Relaxed point defects in CsDy5S8 (C2/m)

Each is one defect in a periodic cell, named by the atoms that it adds and removes. Nearby atoms may have rearranged, and its site needn't be the most stable one. Unless it was free, the lattice is the bulk crystal's, which may come from another functional.

One interstitial S atom (Cs4Dy20S33, charge -2), loosely relaxed in r2SCAN+rVV10:
57
Lattice="-10.1297 -5.9594 -0.104 -7.793 1.9865 -9.3866 2.3367 -7.9458 -9.2826" pbc="T T T"
Dy -10.346 -9.825 -17.167
S -14.695 -10.032 -15.927
S -7.929 -5.926 -15.386
S -10.576 -7.947 -15.055
Dy -13.322 -7.94 -14.884
Dy -3.361 -5.995 -14.524
Dy -6.647 -7.921 -14.078
Dy -6.589 -3.97 -14.062
Dy -9.82 -9.919 -13.444
Dy -9.83 -5.949 -13.446
S -12.456 -9.897 -12.855
S -15.419 -7.944 -12.895
S -12.463 -5.99 -12.849
S -5.445 -9.929 -12.676
S -5.346 -5.941 -12.713
S -2.38 -7.97 -12.623
S -8.712 -11.992 -12.225
S -8.691 -3.891 -12.24
S -8.611 -7.929 -12.139
Dy -13.446 -7.95 -11.019
Dy -13.273 -4.083 -10.998
Dy -3.101 -5.868 -10.909
Dy -3.734 -9.939 -10.574
S -14.656 -2.392 -9.739
S -4.479 -7.542 -9.642
Cs -17.681 -4.075 -9.586
S -14.413 -6.019 -9.528
Cs -7.451 -5.81 -9.487
S -11.233 -7.955 -9.417
S -4.277 -3.938 -9.442
S -1.335 -9.953 -9.293
S -11.275 -3.883 -9.275
Cs -8.045 -9.948 -9.245
S -1.111 -6.036 -9.17
Cs -8.348 -1.937 -9.189
S -4.575 -9.919 -7.964
Dy -12.234 -5.951 -7.969
Dy -2.129 -3.986 -7.858
Dy -2.486 -8.055 -7.791
S -6.928 -7.845 -6.538
S -6.861 -3.918 -6.491
S -6.855 -0.058 -6.507
S -10.247 -5.981 -6.091
S -13.241 -3.995 -6.095
S -10.255 -2.024 -6.105
S -3.123 -5.946 -5.999
S -0.104 -3.959 -6.001
S -3.116 -1.991 -6.042
Dy -5.704 -5.936 -5.236
Dy -5.661 -1.989 -5.115
Dy -8.979 -3.994 -4.757
Dy -8.924 -7.954 -4.744
Dy -12.289 -5.977 -4.266
Dy -2.159 -3.963 -4.179
S -7.686 -5.971 -3.408
S -4.718 -3.961 -3.338
S -0.949 -1.998 -2.895

One interstitial S atom (Cs4Dy20S33), loosely relaxed in r2SCAN+rVV10:
57
Lattice="-10.1297 -5.9594 -0.104 -7.793 1.9865 -9.3866 2.3367 -7.9458 -9.2826" pbc="T T T"
S -14.612 -9.913 -15.913
S -10.873 -7.882 -15.328
S -7.915 -5.935 -15.328
Dy -13.47 -7.932 -14.593
Dy -3.304 -5.933 -14.504
Dy -6.594 -3.938 -14.069
Dy -6.608 -7.887 -13.964
Dy -9.907 -9.896 -13.485
Dy -9.915 -5.856 -13.415
S -12.555 -5.953 -12.772
S -12.484 -9.913 -12.731
S -15.487 -7.928 -12.75
S -5.354 -5.895 -12.656
S -5.368 -9.906 -12.634
S -2.344 -7.913 -12.628
S -8.719 -11.906 -12.27
S -8.607 -3.845 -12.295
S -8.722 -7.892 -12.223
Dy -13.685 -3.982 -10.975
Dy -13.435 -7.929 -10.905
Dy -3.311 -9.907 -10.822
Dy -3.34 -5.935 -10.817
S -11.171 -4.678 -10.361
Cs -7.424 -1.876 -9.479
Cs -7.603 -9.918 -9.442
S -11.217 -8.003 -9.393
S -4.357 -7.926 -9.375
S -14.419 -5.951 -9.396
Cs -7.69 -5.913 -9.389
S -4.336 -3.952 -9.363
S -14.369 -1.984 -9.426
S -1.135 -9.829 -9.255
S -1.151 -5.948 -9.255
Cs 1.928 -7.919 -9.125
S -10.441 -3.671 -8.669
Dy -12.053 -5.852 -8.048
Dy -2.192 -7.876 -7.774
Dy -2.125 -3.931 -7.815
Dy -12.238 -1.811 -7.839
S -6.845 -7.926 -6.489
S -6.844 -3.929 -6.494
S -6.867 0.034 -6.46
S -13.202 -3.919 -6.153
S -10.171 -5.972 -6.072
S -3.1 -5.923 -5.968
S -0.079 -3.953 -6.013
S -10.208 -1.912 -6.031
S -3.084 -1.929 -6.046
Dy -5.679 -5.923 -5.222
Dy -5.652 -1.954 -5.204
Dy -8.965 -3.925 -4.765
Dy -8.967 -7.959 -4.741
Dy -12.245 -5.922 -4.324
Dy -2.118 -3.908 -4.156
S -7.764 -5.931 -3.42
S -4.706 -3.944 -3.345
S -0.942 -1.93 -2.88

One interstitial S atom (Cs4Dy20S33, charge +2), relaxed in r2SCAN+rVV10:
57
Lattice="-10.1297 -5.9594 -0.104 -7.793 1.9865 -9.3866 2.3367 -7.9458 -9.2826" pbc="T T T"
S -12.057 -9.896 -18.447
S -14.556 -10.029 -16.095
S -10.772 -7.93 -15.399
S -7.818 -5.93 -15.395
Dy -13.36 -7.931 -14.657
Dy -3.183 -6.059 -14.44
Dy -6.557 -7.893 -13.974
Dy -6.741 -3.913 -13.973
Dy -9.893 -5.944 -13.562
Dy -9.862 -9.896 -13.534
S -15.455 -7.949 -12.87
S -12.452 -9.923 -12.764
S -12.479 -5.978 -12.763
S -5.302 -5.833 -12.762
S -5.353 -9.92 -12.607
S -2.311 -7.924 -12.609
S -8.713 -11.911 -12.272
S -8.691 -7.886 -12.271
S -8.732 -3.939 -12.261
Dy -13.494 -7.98 -10.957
Dy -13.487 -4.116 -11.031
Dy -3.285 -9.841 -10.858
Dy -3.397 -5.94 -10.8
Cs -8.519 -9.807 -9.459
S -14.49 -5.964 -9.496
S -11.336 -3.93 -9.468
Cs -7.493 -1.963 -9.481
S -11.338 -7.912 -9.389
S -4.406 -3.964 -9.384
S -1.085 -9.878 -9.331
S -4.32 -7.971 -9.346
Cs 2.071 -7.985 -9.3
Cs -7.947 -5.917 -9.304
S -1.19 -5.905 -9.296
S -5.707 -10.79 -8.058
Dy -12.28 -5.92 -7.94
Dy -11.929 -1.932 -7.878
Dy -2.086 -7.904 -7.825
Dy -2.228 -3.937 -7.814
S -6.844 -7.975 -6.524
S -6.85 -3.969 -6.488
S -6.802 0.019 -6.467
S -10.191 -5.929 -6.142
S -13.146 -3.906 -6.141
S -3.102 -5.945 -6.007
S -0.118 -3.974 -6.033
S -10.082 -1.957 -6.044
S -3.114 -1.962 -6.002
Dy -5.68 -5.968 -5.253
Dy -5.684 -2.008 -5.196
Dy -8.967 -7.955 -4.801
Dy -8.929 -3.977 -4.703
Dy -12.196 -5.949 -4.286
Dy -2.163 -3.931 -4.141
S -7.718 -5.984 -3.387
S -4.732 -3.986 -3.289
S -0.906 -1.978 -2.909

One interstitial S atom (Cs4Dy20S33, charge -1, atomic moments summing to 0.7 μB), loosely relaxed in r2SCAN+rVV10:
57
Lattice="-10.1297 -5.9594 -0.104 -7.793 1.9865 -9.3866 2.3367 -7.9458 -9.2826" pbc="T T T"
S -14.688 -10.019 -15.915
S -7.913 -5.936 -15.388
S -10.665 -7.945 -15.132
Dy -13.38 -7.93 -14.87
Dy -3.353 -5.998 -14.515
Dy -6.639 -7.926 -14.061
Dy -6.6 -3.964 -14.044
Dy -9.845 -9.924 -13.467
Dy -9.851 -5.948 -13.467
S -15.414 -7.942 -12.894
S -12.466 -9.907 -12.836
S -12.469 -5.989 -12.832
S -5.445 -9.931 -12.661
S -5.348 -5.944 -12.686
S -2.388 -7.975 -12.595
S -8.722 -11.977 -12.235
S -8.642 -7.932 -12.177
S -8.696 -3.912 -12.243
Dy -13.453 -7.956 -10.999
Dy -13.297 -4.089 -10.999
Dy -3.146 -5.86 -10.897
Dy -3.649 -9.946 -10.646
Cs -17.717 -4.062 -9.575
S -14.595 -2.382 -9.621
S -4.427 -7.564 -9.483
S -14.417 -6.011 -9.523
Cs -7.532 -5.845 -9.469
S -11.244 -7.949 -9.408
S -4.306 -3.944 -9.43
S -1.281 -9.953 -9.31
Cs -8.114 -9.947 -9.267
S -11.253 -3.903 -9.298
S -1.095 -6.01 -9.199
Cs -8.226 -1.952 -9.219
S -4.718 -9.898 -8.209
Dy -12.237 -5.955 -7.956
Dy -2.148 -3.974 -7.851
Dy -12.547 -1.91 -7.911
Dy -2.315 -8.014 -7.813
S -6.928 -7.848 -6.529
S -6.864 -3.929 -6.487
S -6.859 -0.048 -6.502
S -10.245 -5.981 -6.085
S -13.24 -3.988 -6.099
S -10.252 -2.01 -6.113
S -3.112 -5.95 -6.002
S -0.114 -3.965 -5.992
S -3.116 -1.997 -6.029
Dy -5.694 -5.934 -5.228
Dy -5.668 -1.988 -5.135
Dy -8.983 -3.993 -4.755
Dy -8.945 -7.952 -4.733
Dy -12.29 -5.977 -4.256
Dy -2.152 -3.965 -4.158
S -7.689 -5.966 -3.393
S -4.719 -3.951 -3.323
S -0.946 -1.996 -2.884

One interstitial S atom (Cs4Dy20S33, charge +1, atomic moments summing to 0.7 μB), loosely relaxed in r2SCAN+rVV10:
57
Lattice="-10.1297 -5.9594 -0.104 -7.793 1.9865 -9.3866 2.3367 -7.9458 -9.2826" pbc="T T T"
Dy -9.95 -9.746 -17.087
S -14.622 -9.915 -15.894
S -10.876 -7.872 -15.345
S -7.897 -5.937 -15.342
Dy -13.473 -7.912 -14.617
Dy -3.31 -5.937 -14.499
Dy -6.607 -3.931 -14.062
Dy -6.613 -7.89 -13.961
Dy -9.914 -9.887 -13.461
Dy -9.901 -5.87 -13.462
S -15.493 -7.905 -12.772
S -12.537 -5.941 -12.783
S -12.501 -9.891 -12.734
S -5.357 -5.887 -12.657
S -5.357 -9.905 -12.622
S -2.353 -7.917 -12.62
S -8.647 -3.849 -12.276
S -8.716 -11.884 -12.233
S -8.733 -7.884 -12.218
Dy -13.677 -3.971 -11.007
Dy -13.459 -7.927 -10.926
Dy -3.293 -9.913 -10.806
Dy -3.335 -5.938 -10.815
S -11.095 -4.752 -10.322
Cs -7.473 -1.863 -9.466
Cs -7.633 -9.926 -9.421
S -11.231 -7.913 -9.394
S -4.326 -7.934 -9.362
S -14.451 -5.915 -9.425
Cs -7.588 -5.936 -9.416
S -4.326 -3.937 -9.365
S -14.376 -2.008 -9.432
S -1.121 -5.925 -9.285
S -1.099 -9.897 -9.248
Cs 2.071 -7.917 -9.173
S -10.436 -3.753 -8.696
Dy -12.242 -5.961 -7.908
Dy -2.136 -7.875 -7.808
Dy -2.107 -3.94 -7.841
S -6.856 -7.913 -6.516
S -6.862 -3.924 -6.473
S -6.87 0.035 -6.463
S -10.22 -5.926 -6.088
S -13.201 -3.931 -6.136
S -3.088 -5.913 -6.011
S -0.08 -3.941 -6.028
S -10.228 -1.915 -6.031
S -3.087 -1.934 -6.027
Dy -5.669 -5.929 -5.247
Dy -5.668 -1.946 -5.199
Dy -8.966 -7.938 -4.78
Dy -8.973 -3.908 -4.731
Dy -12.249 -5.901 -4.243
Dy -2.112 -3.911 -4.168
S -7.762 -5.927 -3.425
S -4.696 -3.965 -3.33
S -0.925 -1.936 -2.891

One interstitial Cs atom (Cs5Dy20S32, charge +1), relaxed in r2SCAN+rVV10:
57
Lattice="-10.1297 -5.9594 -0.104 -7.793 1.9865 -9.3866 2.3367 -7.9458 -9.2826" pbc="T T T"
S -8.854 -7.874 -18.573
Cs -5.958 -6.186 -18.342
S -14.677 -9.878 -15.865
S -10.888 -7.956 -15.334
S -7.917 -6.013 -15.288
Dy -13.453 -7.948 -14.503
Dy -3.331 -5.913 -14.479
Dy -6.679 -3.977 -14.032
Dy -6.589 -7.927 -13.874
Dy -9.941 -9.916 -13.503
Dy -9.933 -5.993 -13.421
S -12.509 -9.906 -12.669
S -15.585 -7.991 -12.719
S -5.304 -9.965 -12.648
S -2.358 -7.909 -12.606
S -12.51 -5.986 -12.622
S -5.35 -5.891 -12.615
S -8.774 -11.959 -12.343
S -8.727 -3.983 -12.209
S -8.717 -7.987 -12.136
Dy -13.677 -7.917 -10.852
Dy -3.173 -9.909 -10.791
Dy -3.273 -5.962 -10.788
Dy -13.42 -3.999 -10.841
Cs -6.846 -11.011 -10.01
Cs -7.319 -5.698 -9.57
S -4.337 -7.978 -9.368
S -14.569 -5.89 -9.388
S -14.167 -1.981 -9.365
S -11.574 -7.94 -9.346
S -11.175 -4.034 -9.337
S -4.416 -4.026 -9.334
Cs -7.727 -1.952 -9.332
S -1.145 -5.912 -9.143
Cs -8.76 -8.749 -8.591
Dy -12.326 -5.918 -7.878
Dy -12.04 -2 -7.878
Dy -2.204 -7.932 -7.725
Dy -2.31 -3.985 -7.719
S -6.818 -3.985 -6.459
S -6.875 0.029 -6.41
S -6.818 -7.889 -6.267
S -10.203 -6.045 -6.094
S -13.218 -3.933 -6.098
S -10.149 -1.93 -5.999
S -3.118 -5.983 -5.902
S -0.171 -3.923 -5.87
S -3.12 -1.986 -5.945
Dy -5.68 -1.969 -5.192
Dy -5.663 -5.914 -5.058
Dy -8.969 -3.998 -4.802
Dy -8.966 -7.908 -4.534
Dy -12.278 -5.985 -4.27
Dy -2.133 -3.973 -4.036
S -4.693 -3.958 -3.279
S -7.741 -5.86 -3.239
S -0.988 -1.957 -2.775

One interstitial Cs atom (Cs5Dy20S32, charge -1), loosely relaxed in r2SCAN+rVV10:
57
Lattice="-10.1297 -5.9594 -0.104 -7.793 1.9865 -9.3866 2.3367 -7.9458 -9.2826" pbc="T T T"
S -8.962 -7.937 -18.493
Cs -5.875 -6.095 -18.41
S -14.74 -10.063 -15.924
S -7.989 -5.937 -15.191
Dy -13.616 -7.933 -14.853
Cs -10.315 -7.989 -14.672
Dy -3.301 -6.014 -14.524
Dy -6.557 -3.922 -13.993
Dy -6.612 -7.948 -13.852
Dy -9.75 -10.454 -13.156
Dy -9.714 -5.509 -13.132
S -12.399 -9.853 -12.893
S -12.361 -6.048 -12.899
S -15.406 -7.912 -12.789
S -5.293 -5.911 -12.687
S -5.355 -9.971 -12.596
S -2.305 -7.981 -12.58
S -8.659 -7.923 -12.055
S -8.408 -12.266 -12.047
S -8.477 -3.628 -12.041
Dy -13.305 -7.96 -10.985
Dy -13.311 -4.108 -11.025
Dy -3.189 -5.833 -10.934
Dy -3.436 -9.943 -10.651
S -14.515 -2.3 -9.713
S -4.429 -7.641 -9.628
S -14.381 -6.028 -9.531
Cs -7.485 -9.992 -9.402
S -11.156 -7.911 -9.388
S -11.192 -4.022 -9.398
S -4.23 -3.915 -9.409
Cs -7.289 -1.893 -9.396
S -1.065 -5.935 -9.312
Cs -7.943 -5.877 -9.232
Dy -12.411 -2.136 -8.006
Dy -2.355 -7.811 -7.929
Dy -12.263 -5.986 -7.888
Dy -2.046 -3.918 -7.82
S -4.267 -9.944 -7.602
S -6.942 -7.827 -6.551
S -6.776 -3.916 -6.485
S -6.891 -0.058 -6.416
S -10.178 -5.963 -6.102
S -13.153 -3.979 -6.039
S -0.022 -3.95 -5.988
S -3.065 -2.005 -6.031
S -2.976 -5.966 -5.931
S -10.295 -2.053 -5.897
Dy -5.594 -5.935 -5.272
Dy -5.6 -1.966 -5.086
Dy -8.935 -7.921 -4.697
Dy -8.851 -4.046 -4.731
Dy -12.22 -6.05 -4.285
Dy -2.08 -3.838 -4.183
S -7.55 -6.002 -3.442
S -4.624 -3.968 -3.313
S -0.842 -1.979 -2.788

One interstitial Cs atom (Cs5Dy20S32, atomic moments summing to 0.6 μB), loosely relaxed in r2SCAN+rVV10:
57
Lattice="-10.1297 -5.9594 -0.104 -7.793 1.9865 -9.3866 2.3367 -7.9458 -9.2826" pbc="T T T"
S -8.993 -7.931 -18.514
Cs -5.835 -6.123 -18.423
S -14.745 -10.068 -15.931
S -7.989 -5.944 -15.196
Dy -13.62 -7.936 -14.886
Cs -10.346 -7.987 -14.805
Dy -3.29 -6.011 -14.54
Dy -6.556 -3.924 -14.004
Dy -6.596 -7.947 -13.874
Dy -9.694 -10.372 -13.1
Dy -9.694 -5.563 -13.105
S -12.368 -9.85 -12.92
S -12.349 -6.063 -12.931
S -15.391 -7.921 -12.812
S -5.298 -5.906 -12.696
S -5.379 -9.963 -12.555
S -2.314 -7.943 -12.574
S -8.694 -7.945 -12.089
S -8.495 -3.647 -12.051
S -8.44 -12.261 -12.045
Dy -13.279 -7.954 -11.006
Dy -13.308 -4.132 -11.044
Dy -3.201 -5.806 -10.945
Dy -3.59 -9.947 -10.495
S -14.512 -2.394 -9.651
S -4.438 -7.556 -9.578
S -14.348 -6.048 -9.529
S -11.127 -7.93 -9.387
S -11.155 -4.047 -9.433
S -4.22 -3.886 -9.417
Cs -7.264 -1.901 -9.395
Cs -7.684 -9.974 -9.325
S -1.052 -5.909 -9.326
Cs -7.861 -5.861 -9.243
Dy -12.351 -2.179 -8.056
Dy -2.317 -7.763 -7.953
Dy -12.219 -5.998 -7.912
Dy -2.051 -3.912 -7.823
S -4.309 -9.937 -7.699
S -6.948 -7.821 -6.547
S -6.772 -3.899 -6.458
S -6.87 -0.079 -6.39
S -10.18 -5.959 -6.084
S -13.127 -3.952 -6.029
S -0.036 -3.952 -5.982
S -3.065 -1.991 -6.021
S -2.973 -5.978 -5.924
S -10.288 -2.045 -5.894
Dy -5.595 -5.933 -5.275
Dy -5.591 -1.981 -5.021
Dy -8.931 -7.927 -4.699
Dy -8.845 -4.044 -4.723
Dy -12.227 -6.051 -4.263
Dy -2.094 -3.852 -4.159
S -7.56 -6.005 -3.436
S -4.634 -3.981 -3.294
S -0.854 -1.983 -2.804

Cs in place of one Dy atom (Cs5Dy19S32, charge -2), relaxed in r2SCAN+rVV10:
56
Lattice="-10.1297 -5.9594 -0.104 -7.793 1.9865 -9.3866 2.3367 -7.9458 -9.2826" pbc="T T T"
S -15.095 -9.371 -16.027
Cs -13.373 -11.888 -15.728
S -10.925 -7.962 -15.426
S -7.907 -5.962 -15.39
Dy -13.522 -7.956 -14.589
Dy -6.581 -7.911 -13.977
Dy -6.655 -3.963 -14.005
Dy -9.934 -5.964 -13.563
Dy -9.916 -9.956 -13.53
S -12.464 -9.836 -12.733
S -15.51 -7.951 -12.67
S -12.487 -5.943 -12.679
S -5.404 -9.959 -12.585
S -2.334 -8.066 -12.606
S -5.457 -5.905 -12.627
S -8.766 -7.927 -12.275
S -8.806 -3.97 -12.268
S -8.731 -11.949 -12.21
Dy -3.299 -5.962 -11.035
Dy -13.399 -7.963 -10.908
Dy -13.494 -3.981 -10.855
Dy -3.333 -9.95 -10.797
Cs -7.575 -2.082 -9.558
Cs -7.778 -9.804 -9.516
Cs -7.52 -5.947 -9.455
S -11.187 -3.97 -9.455
S -11.179 -7.987 -9.378
S -4.346 -7.914 -9.432
S -14.376 -5.973 -9.362
S -4.309 -4.003 -9.416
S -1.106 -9.892 -9.268
S -1.138 -5.969 -9.296
S -14.413 -2.007 -9.346
Cs 1.978 -7.937 -9.163
Dy -12.07 -5.951 -7.929
Dy -12.093 -2.002 -7.917
Dy -2.195 -7.921 -7.843
Dy -2.131 -3.987 -7.843
S -7.236 -0.519 -6.644
S -6.846 -7.864 -6.428
S -6.861 -4.063 -6.438
S -10.095 -6.054 -6.074
S -12.736 -4.01 -6.116
S -3.139 -5.956 -6.023
S -3.135 -1.969 -6.043
S -10.201 -1.941 -6.018
S -0.196 -3.917 -5.933
Dy -5.727 -1.984 -5.205
Dy -5.674 -5.963 -5.102
Dy -8.948 -7.981 -4.673
Dy -8.981 -3.976 -4.727
Dy -12.265 -5.956 -4.28
Dy -2.162 -3.945 -4.134
S -7.75 -5.951 -3.282
S -4.723 -3.989 -3.289
S -0.948 -1.981 -2.845

Cs in place of one Dy atom (Cs5Dy19S32), relaxed in r2SCAN+rVV10:
56
Lattice="-10.1297 -5.9594 -0.104 -7.793 1.9865 -9.3866 2.3367 -7.9458 -9.2826" pbc="T T T"
S -14.898 -9.631 -16.038
Cs -3.282 -6.426 -15.662
S -10.83 -7.971 -15.416
S -7.879 -6.031 -15.316
Dy -13.48 -8.019 -14.649
Dy -6.613 -3.965 -14.083
Dy -6.693 -7.826 -13.61
Dy -9.952 -5.902 -13.553
Dy -10.047 -9.885 -13.503
S -15.484 -7.959 -12.753
S -12.487 -9.847 -12.712
S -2.375 -8.047 -12.658
S -12.492 -5.941 -12.7
S -5.444 -5.857 -12.578
S -5.423 -9.974 -12.542
S -8.75 -11.867 -12.276
S -8.771 -3.929 -12.311
S -8.879 -7.916 -12.177
Dy -3.29 -5.963 -10.979
Dy -13.427 -7.936 -10.932
Dy -13.468 -3.969 -10.878
Dy -3.327 -9.892 -10.769
Cs -7.494 -2.082 -9.74
S -11.162 -3.937 -9.493
S -11.209 -7.954 -9.395
S -4.301 -7.895 -9.371
S -14.394 -5.942 -9.359
Cs -7.581 -5.928 -9.391
S -4.314 -3.979 -9.423
S -14.36 -1.989 -9.369
Cs -7.986 -9.823 -9.342
S -1.053 -9.827 -9.319
Cs 2.005 -7.875 -9.306
S -1.123 -5.915 -9.293
Dy -12.039 -5.912 -7.972
Dy -12.075 -1.923 -8.015
Dy -2.109 -7.888 -7.832
Dy -2.163 -3.946 -7.847
S -7.923 -0.784 -6.624
S -6.837 -7.928 -6.471
S -6.839 -4.066 -6.426
S -9.688 -1.898 -6.311
S -10.119 -6.013 -6.079
S -12.655 -3.795 -6.147
S -3.197 -1.882 -6.073
S -3.115 -5.94 -6.027
S -0.157 -3.921 -5.99
Dy -5.656 -6.028 -5.148
Dy -5.727 -2.11 -5.105
Dy -8.937 -7.99 -4.727
Dy -8.943 -4.056 -4.65
Dy -12.272 -5.936 -4.292
Dy -2.144 -3.932 -4.176
S -7.722 -5.989 -3.296
S -4.729 -3.959 -3.336
S -0.949 -1.951 -2.905

Cs in place of one Dy atom (Cs5Dy19S32, charge +2), loosely relaxed in r2SCAN+rVV10:
56
Lattice="-10.1297 -5.9594 -0.104 -7.793 1.9865 -9.3866 2.3367 -7.9458 -9.2826" pbc="T T T"
S -12.073 -9.879 -18.602
Cs -13.618 -11.9 -15.818
S -10.889 -7.985 -15.397
S -7.88 -5.968 -15.213
Dy -13.498 -7.866 -14.52
Dy -6.712 -7.866 -13.64
Dy -6.725 -4.053 -13.637
Dy -10.117 -9.923 -13.488
Dy -9.986 -5.963 -13.515
S -12.586 -9.849 -12.761
S -2.349 -8.033 -12.722
S -12.551 -5.956 -12.698
S -5.371 -9.986 -12.591
S -15.504 -7.919 -12.646
S -5.411 -5.957 -12.513
S -8.723 -11.877 -12.322
S -8.891 -7.969 -12.193
S -8.904 -3.942 -12.184
Dy -13.416 -7.95 -10.855
Dy -3.226 -5.985 -10.944
Dy -3.29 -9.866 -10.782
Dy -13.551 -3.966 -10.811
Cs -7.476 -9.843 -9.684
Cs -7.448 -2.078 -9.673
S -11.219 -3.945 -9.503
S -11.177 -7.948 -9.387
S -4.262 -7.892 -9.353
Cs 1.894 -7.921 -9.379
S -4.222 -4.028 -9.362
S -1.051 -9.832 -9.29
S -14.42 -5.964 -9.277
Cs -7.704 -5.965 -9.287
S -1.058 -5.977 -9.289
Dy -12.042 -5.911 -7.957
Dy -12.079 -1.945 -8.001
Dy -2.057 -3.987 -7.888
Dy -2.09 -7.904 -7.787
S -7.893 -11.161 -6.635
S -7.847 -0.711 -6.648
S -6.789 -4.026 -6.455
S -6.775 -7.878 -6.446
S -9.613 -1.837 -6.372
S -9.652 -10.047 -6.322
S -12.72 -3.826 -6.154
S -10.088 -6.043 -6.102
S -3.012 -5.878 -5.978
S -3.025 -2.051 -6.021
Dy -5.69 -2.046 -5.157
Dy -5.614 -5.949 -5.148
Dy -8.867 -7.907 -4.663
Dy -8.933 -4.012 -4.736
Dy -12.235 -5.948 -4.319
Dy -2.274 -3.952 -4.096
S -7.703 -5.916 -3.316
S -4.745 -3.955 -3.287
S -0.909 -2.013 -2.957

Cs in place of one Dy atom (Cs5Dy19S32, charge +4), loosely relaxed in r2SCAN+rVV10:
56
Lattice="-10.1297 -5.9594 -0.104 -7.793 1.9865 -9.3866 2.3367 -7.9458 -9.2826" pbc="T T T"
S -14.551 -9.895 -15.915
S -10.863 -7.661 -15.563
S -7.828 -5.815 -15.519
Dy -13.444 -8.079 -14.471
Dy -3.298 -5.941 -14.348
Dy -6.603 -7.866 -14.195
Dy -6.524 -3.888 -14.076
Dy -9.835 -10.007 -13.512
Dy -9.821 -5.769 -13.52
S -5.453 -5.882 -12.856
S -12.381 -9.825 -12.831
S -12.417 -5.942 -12.822
S -5.356 -9.876 -12.747
S -2.396 -8.05 -12.681
S -15.431 -7.861 -12.748
S -8.717 -7.874 -12.405
S -8.665 -11.936 -12.256
S -8.623 -3.848 -12.269
Dy -13.28 -8.025 -10.958
Dy -13.446 -4.114 -10.97
Cs -5.138 -7.33 -10.247
S -2.094 -5.61 -9.683
Cs -17.429 -3.96 -9.567
S -14.419 -6.096 -9.527
S -3.828 -4.415 -9.452
S -11.257 -3.929 -9.453
Cs -8.16 -10.05 -9.358
S -11.128 -7.859 -9.397
S -1.305 -9.735 -9.318
Cs -8.382 -5.751 -9.289
Cs -8.06 -1.832 -9.291
Dy -12.255 -2.002 -8.037
Dy -1.942 -7.68 -7.85
Dy -12.261 -5.894 -7.939
Dy -1.942 -3.724 -7.696
S -4.533 -9.083 -7.606
S -6.16 -7.956 -6.912
S -6.808 -3.973 -6.593
S -6.803 0.106 -6.579
S -10.272 -1.925 -6.181
S -10.172 -5.998 -6.095
S -2.961 -5.844 -6.05
S -13.187 -3.93 -6.147
S 0.082 -3.824 -6.007
S -3.064 -1.934 -6.042
Dy -5.672 -1.868 -5.371
Dy -5.519 -5.814 -5.244
Dy -8.931 -3.94 -4.839
Dy -9.07 -7.866 -4.493
Dy -12.315 -5.901 -4.257
Dy -2.038 -3.91 -4.158
S -7.595 -5.902 -3.512
S -4.59 -4.057 -3.425
S -0.983 -1.908 -2.802
Dy -5.516 -2.244 -1.855
S -6.634 -3.989 -0.231

Cs in place of one Dy atom (Cs5Dy19S32, charge -1, atomic moments summing to 0.7 μB), relaxed in r2SCAN+rVV10:
56
Lattice="-10.1297 -5.9594 -0.104 -7.793 1.9865 -9.3866 2.3367 -7.9458 -9.2826" pbc="T T T"
S -14.973 -9.517 -16.049
Cs -13.368 -12.16 -15.753
S -10.882 -7.951 -15.44
S -7.886 -6 -15.36
Dy -13.494 -7.99 -14.629
Dy -6.624 -3.967 -14.061
Dy -6.648 -7.872 -13.771
Dy -9.938 -9.908 -13.558
Dy -9.942 -5.929 -13.574
S -12.442 -9.834 -12.737
S -15.495 -7.958 -12.722
S -12.486 -5.941 -12.697
S -2.356 -8.064 -12.647
S -5.432 -5.88 -12.626
S -5.419 -9.973 -12.542
S -8.783 -3.946 -12.304
S -8.753 -11.908 -12.246
S -8.826 -7.911 -12.222
Dy -3.279 -5.962 -11.028
Dy -13.407 -7.948 -10.935
Dy -13.478 -3.973 -10.873
Dy -3.34 -9.926 -10.78
Cs -7.529 -2.092 -9.661
S -11.168 -3.958 -9.477
Cs -7.984 -9.81 -9.398
S -11.194 -7.975 -9.393
S -4.312 -7.896 -9.41
S -14.384 -5.957 -9.364
Cs -7.536 -5.944 -9.433
S -4.309 -3.993 -9.442
S -1.081 -9.853 -9.307
S -1.128 -5.932 -9.3
S -14.375 -2.008 -9.349
Cs 2.006 -7.914 -9.241
Dy -12.051 -5.938 -7.959
Dy -12.061 -1.955 -7.969
Dy -2.142 -7.898 -7.844
Dy -2.162 -3.966 -7.849
S -7.524 -0.634 -6.624
S -6.847 -7.897 -6.455
S -6.859 -4.064 -6.437
S -10.113 -6.028 -6.077
S -12.703 -3.903 -6.138
S -10.053 -1.94 -6.091
S -3.177 -1.923 -6.065
S -3.13 -5.941 -6.029
S -0.171 -3.92 -5.975
Dy -5.739 -2.049 -5.153
Dy -5.669 -5.996 -5.129
Dy -8.944 -7.986 -4.704
Dy -8.963 -4.008 -4.682
Dy -12.268 -5.953 -4.285
Dy -2.152 -3.937 -4.165
S -7.737 -5.975 -3.292
S -4.726 -3.974 -3.319
S -0.948 -1.972 -2.88
